Relaxed crystal structures

UHfZr2N4 (R3m), relaxed in r2SCAN:
{"group": "R3m", "cell": {"a": 3.25, "c": 32.951}, "sites": [["U", "3a", 0, 0, 0], ["Hf", "3a", 0, 0, 0.2474], ["Zr", "3a", 0, 0, 0.4999], ["Zr", "3a", 0, 0, 0.7532], ["N", "3a", 0, 0, 0.1272], ["N", "3a", 0, 0, 0.3814], ["N", "3a", 0, 0, 0.6168], ["N", "3a", 0, 0, 0.8746]]}
